Relaxed structures: Pmn21 Te2SO7(110) on P63mc MgTe(10-10)

2 cells of Te2SO7(110) on 3 of MgTe(10-10), with [001] along [1-210]; the film is strained by −0.6% and −0.9% in the plane and +0.1% along its normal. The learned potential PET-MAD placed the film on the substrate, for up to three pairs of terminations. DFT then relaxed up to 6 Å on each side of the interface, with the rest of the substrate held and the rest of the film rigid, and the same atoms of each slab alone.

The interface (30 Mg, 112 O, 16 S and 62 Te atoms), relaxed in r2SCAN+rVV10:
220
Lattice="4.5544 0 0 0 22.3084 0 0 0 53.76" pbc="T T F"
Te 4.552 4.424 6.645
Te 4.552 11.861 6.645
Te 4.552 19.297 6.645
Mg 0.001 6.939 7.504
Mg 0.001 14.375 7.504
Mg 0.001 21.811 7.504
Mg 2.276 3.749 8.067
Mg 2.276 11.185 8.067
Mg 2.276 18.621 8.067
Te 2.28 0.881 8.202
Te 2.28 8.317 8.202
Te 2.28 15.753 8.202
Te 2.277 4.636 10.772
Te 2.277 12.072 10.772
Te 2.277 19.508 10.772
Mg 2.276 7.42 10.863
Mg 2.276 14.856 10.863
Mg 2.276 22.292 10.863
Te 0 0.947 12.117
Mg 0 3.738 12.117
Te 0 8.383 12.117
Mg 0 11.174 12.117
Te 0 15.819 12.117
Mg 0 18.61 12.117
Mg 0 0.02 14.746
Te 0 4.665 14.746
Mg 0 7.456 14.746
Te 0 12.101 14.746
Mg 0 14.892 14.746
Te 0 19.537 14.746
Te 2.277 0.947 16.061
Mg 2.277 3.738 16.061
Te 2.277 8.383 16.061
Mg 2.277 11.174 16.061
Te 2.277 15.819 16.061
Mg 2.277 18.61 16.061
Mg 2.277 0.02 18.69
Te 2.277 4.665 18.69
Mg 2.277 7.456 18.69
Te 2.277 12.101 18.69
Mg 2.277 14.892 18.69
Te 2.277 19.537 18.69
Te 4.52 1.132 19.723
Te 0.041 8.367 20.002
Mg 0.023 11.159 20.032
Mg 4.518 18.505 20.021
Mg 0.04 3.932 20.103
Te 4.462 15.727 20.231
Mg 4.036 0.013 22.14
Te 0.687 12.183 22.568
Te 0.822 4.767 22.709
Mg 0.679 7.663 22.673
Te 4.085 19.549 22.717
Mg 3.816 14.61 22.999
Te 1.742 0.956 23.409
Mg 3.189 3.444 23.704
Te 2.985 8.518 23.943
Mg 1.783 20.537 23.996
Mg 3.022 11.432 24.115
Te 1.321 16.337 24.052
O 3.234 13.63 24.731
O 3.618 2.854 25.537
Te 1.778 14.286 25.753
O 2.306 11.354 25.976
O 1.458 20.507 25.959
O 2.918 0.119 26.339
O 0.808 9.498 26.287
Te 2.193 2.519 26.634
S 1.742 10.444 26.967
S 2.082 21.417 26.975
O 2.348 4.409 27.108
O 2.815 15.383 27.063
O 1.363 6.855 27.209
Te 4.235 7.812 27.21
O 1.624 17.759 27.383
Te 4.481 18.526 27.458
O 2.794 9.687 27.681
O 1.002 22.093 27.744
O 2.871 20.548 27.873
O 0.997 11.247 27.956
O 3.102 1.899 28.342
O 3.377 12.882 28.402
O 0.715 14.387 28.421
O 0.457 3.343 28.538
O 3.64 6.307 28.492
Te 1.918 5.542 28.586
Te 2.208 16.164 28.717
O 3.906 17.17 28.664
O 0.272 8.629 28.879
O 0.426 19.579 28.99
S 4.212 13.708 29.233
S 3.933 2.773 29.339
Te 4.47 21.335 29.627
Te 4.432 10.337 29.689
O 3.358 14.856 29.836
O 3.064 3.816 29.896
O 4.383 1.835 30.354
O 0.24 13.036 30.398
O 1.625 21.46 30.449
O 1.617 10.291 30.457
O 2.325 6.761 31.282
O 3.892 9.265 31.307
O 2.325 17.915 31.282
O 3.892 20.42 31.307
O 0.994 4.822 31.753
O 0.994 15.976 31.753
Te 2.182 9.314 32.124
Te 2.182 20.469 32.124
S 1.825 5.901 32.355
S 1.825 17.055 32.355
O 2.623 11.108 32.754
O 2.623 22.263 32.754
Te 4.445 3.23 32.936
Te 4.445 14.385 32.936
O 1.619 2.433 33.023
O 1.619 13.588 33.023
O 2.906 5.291 33.141
O 2.906 16.446 33.141
O 0.991 6.747 33.263
O 0.991 17.901 33.263
O 3.265 8.617 33.98
O 3.265 19.771 33.98
O 0.622 10.065 34.097
O 0.622 21.219 34.097
O 3.897 1.78 34.215
O 3.897 12.934 34.215
Te 2.168 0.982 34.297
Te 2.168 12.136 34.297
O 0.341 4.258 34.48
O 0.341 15.412 34.48
S 4.097 9.461 34.889
S 4.097 20.616 34.889
Te 4.459 6.054 35.111
Te 4.459 17.208 35.111
O 3.268 10.546 35.482
O 3.268 21.701 35.482
O 1.613 6.1 35.929
O 1.613 17.254 35.929
O 0.048 8.603 35.962
O 0.048 19.758 35.962
O 2.325 2.505 36.739
O 2.325 13.659 36.739
O 3.892 5.01 36.763
O 3.892 16.164 36.763
O 0.994 0.566 37.21
O 0.994 11.72 37.21
Te 2.182 5.059 37.58
Te 2.182 16.213 37.58
S 1.825 1.645 37.812
S 1.825 12.799 37.812
O 2.623 6.853 38.21
O 2.623 18.007 38.21
Te 4.445 10.129 38.393
Te 4.445 21.283 38.393
O 1.619 9.332 38.48
O 1.619 20.486 38.48
O 2.906 1.036 38.597
O 2.906 12.19 38.597
O 0.991 2.491 38.72
O 0.991 13.646 38.72
O 3.265 4.361 39.437
O 3.265 15.515 39.437
O 0.622 5.81 39.554
O 0.622 16.964 39.554
O 3.897 8.678 39.672
O 3.897 19.832 39.672
Te 2.168 7.88 39.754
Te 2.168 19.035 39.754
O 0.341 0.003 39.936
O 0.341 11.157 39.936
S 4.097 5.206 40.346
S 4.097 16.36 40.346
Te 4.459 1.798 40.568
Te 4.459 12.953 40.568
O 3.268 6.291 40.939
O 3.268 17.445 40.939
O 1.613 1.844 41.386
O 0.048 4.348 41.419
O 1.613 12.998 41.386
O 0.048 15.502 41.419
O 3.894 0.794 42.239
O 3.894 11.948 42.239
O 2.268 9.319 42.305
O 2.268 20.474 42.305
O 0.973 7.362 42.806
O 0.973 18.516 42.806
Te 2.173 0.825 43.058
Te 2.173 11.979 43.058
S 1.817 8.444 43.379
S 1.817 19.598 43.379
O 2.673 2.57 43.766
O 2.673 13.724 43.766
O 1.47 4.846 44.018
Te 4.361 5.795 44.036
O 1.47 16 44.018
Te 4.361 16.949 44.036
O 2.896 7.891 44.186
O 2.896 19.046 44.186
O 0.941 9.309 44.301
O 0.941 20.463 44.301
O 3.271 0.034 44.848
O 3.271 11.189 44.848
O 0.573 1.572 44.925
O 0.573 12.726 44.925
Te 2.086 3.489 45.345
Te 2.086 14.644 45.345
O 3.745 4.436 45.397
O 3.745 15.59 45.397
O 0.418 6.755 45.561
O 0.418 17.909 45.561
S 4.123 0.858 45.764
S 4.123 12.012 45.764
Te 0.278 8.645 46.208
Te 0.278 19.799 46.208
O 3.293 1.883 46.452
O 3.293 13.037 46.452
O 0.213 11.133 46.721
O 0.213 22.287 46.721
O 1.836 8.543 47.071
O 1.836 19.698 47.071

The strained slab of Pmn21 Te2SO7(110) alone (112 O, 16 S and 32 Te atoms), relaxed in r2SCAN+rVV10:
160
Lattice="4.5544 0 0 0 22.3084 0 0 0 34.56" pbc="T T F"
O 4.108 2.636 6.557
O 4.113 13.79 6.561
O 2.525 0.031 6.915
O 2.522 11.186 6.918
O 1.038 9.285 7.178
O 1.043 20.439 7.177
Te 2.565 2.536 7.425
Te 2.571 13.69 7.429
S 1.877 10.301 7.869
S 1.881 21.455 7.868
O 2.706 4.411 8.074
O 2.71 15.565 8.076
O 1.511 6.743 8.245
O 1.512 17.898 8.248
Te 4.399 7.67 8.288
Te 4.402 18.826 8.289
O 2.881 9.574 8.706
O 2.882 20.728 8.706
O 1.025 11.12 8.79
O 1.031 22.273 8.791
O 3.251 1.865 9.306
O 3.255 13.02 9.311
O 0.64 3.29 9.422
O 0.646 14.441 9.422
Te 2.119 5.38 9.594
O 3.787 6.312 9.604
Te 2.122 16.535 9.594
O 3.789 17.467 9.604
O 0.403 8.581 9.872
O 0.406 19.736 9.873
S 4.125 2.725 10.237
S 4.129 13.88 10.239
Te 4.472 10.32 10.579
Te 4.473 21.475 10.578
O 3.283 3.807 10.813
O 3.282 14.958 10.812
O 0.033 1.844 11.301
O 0.038 12.997 11.301
O 1.633 10.363 11.393
O 1.633 21.514 11.393
O 2.341 6.814 12.216
O 3.907 9.319 12.24
O 2.341 17.969 12.216
O 3.907 20.473 12.24
O 1.01 4.876 12.687
O 1.01 16.03 12.687
Te 2.197 9.368 13.057
Te 2.197 20.522 13.057
S 1.841 5.955 13.289
S 1.841 17.109 13.289
O 2.639 0.008 13.687
O 2.639 11.162 13.687
Te 4.461 3.284 13.87
Te 4.461 14.438 13.87
O 1.635 2.487 13.957
O 1.635 13.641 13.957
O 2.922 5.345 14.074
O 2.922 16.499 14.074
O 1.007 6.801 14.197
O 1.007 17.955 14.197
O 3.281 8.671 14.914
O 3.281 19.825 14.914
O 0.638 10.119 15.031
O 0.638 21.273 15.031
O 3.913 1.833 15.149
O 3.913 12.988 15.149
Te 2.183 1.036 15.23
Te 2.183 12.19 15.23
O 0.357 4.312 15.414
O 0.357 15.466 15.414
S 4.113 9.515 15.823
S 4.113 20.669 15.823
Te 4.474 6.108 16.045
Te 4.474 17.262 16.045
O 3.283 10.6 16.416
O 3.283 21.755 16.416
O 1.628 6.153 16.863
O 0.064 8.657 16.896
O 1.628 17.308 16.863
O 0.064 19.811 16.896
O 2.341 2.559 17.672
O 3.907 5.064 17.697
O 2.341 13.713 17.672
O 3.907 16.218 17.697
O 1.01 0.62 18.144
O 1.01 11.774 18.144
Te 2.197 5.113 18.514
Te 2.197 16.267 18.514
S 1.841 1.699 18.746
S 1.841 12.853 18.746
O 2.639 6.907 19.144
O 2.639 18.061 19.144
Te 4.461 10.183 19.327
Te 4.461 21.337 19.327
O 1.635 9.386 19.413
O 1.635 20.54 19.413
O 2.922 1.09 19.531
O 2.922 12.244 19.531
O 1.007 2.545 19.653
O 1.007 13.699 19.653
O 3.281 4.415 20.37
O 3.281 15.569 20.37
O 0.638 5.863 20.488
O 0.638 17.018 20.488
O 3.913 8.732 20.605
O 3.913 19.886 20.605
Te 2.183 7.934 20.687
Te 2.183 19.088 20.687
O 0.357 0.056 20.87
O 0.357 11.211 20.87
S 4.113 5.259 21.279
S 4.113 16.414 21.279
Te 4.474 1.852 21.502
Te 4.474 13.006 21.502
O 3.283 6.345 21.873
O 3.283 17.499 21.873
O 1.628 1.898 22.32
O 1.628 13.052 22.32
O 0.064 4.402 22.353
O 0.064 15.556 22.353
O 3.909 0.848 23.173
O 2.284 9.373 23.239
O 3.909 12.002 23.173
O 2.284 20.527 23.239
O 0.988 7.415 23.74
O 0.988 18.57 23.74
Te 2.188 0.879 23.991
Te 2.188 12.033 23.991
S 1.832 8.497 24.313
S 1.832 19.652 24.313
O 2.688 2.624 24.7
O 2.688 13.778 24.7
O 1.485 4.9 24.952
Te 4.377 5.849 24.969
O 1.485 16.054 24.952
Te 4.377 17.003 24.969
O 2.912 7.945 25.119
O 2.912 19.099 25.119
O 0.957 9.363 25.235
O 0.957 20.517 25.235
O 3.286 0.088 25.782
O 3.286 11.242 25.782
O 0.589 1.626 25.859
O 0.589 12.78 25.859
Te 2.101 3.543 26.279
O 3.76 4.49 26.331
Te 2.101 14.697 26.279
O 3.76 15.644 26.331
O 0.434 6.809 26.494
O 0.434 17.963 26.494
S 4.138 0.912 26.698
S 4.138 12.066 26.698
Te 0.293 8.699 27.142
Te 0.293 19.853 27.142
O 3.309 1.937 27.385
O 3.309 13.091 27.385
O 0.229 0.033 27.654
O 0.229 11.187 27.654
O 1.852 8.597 28.005
O 1.852 19.751 28.005
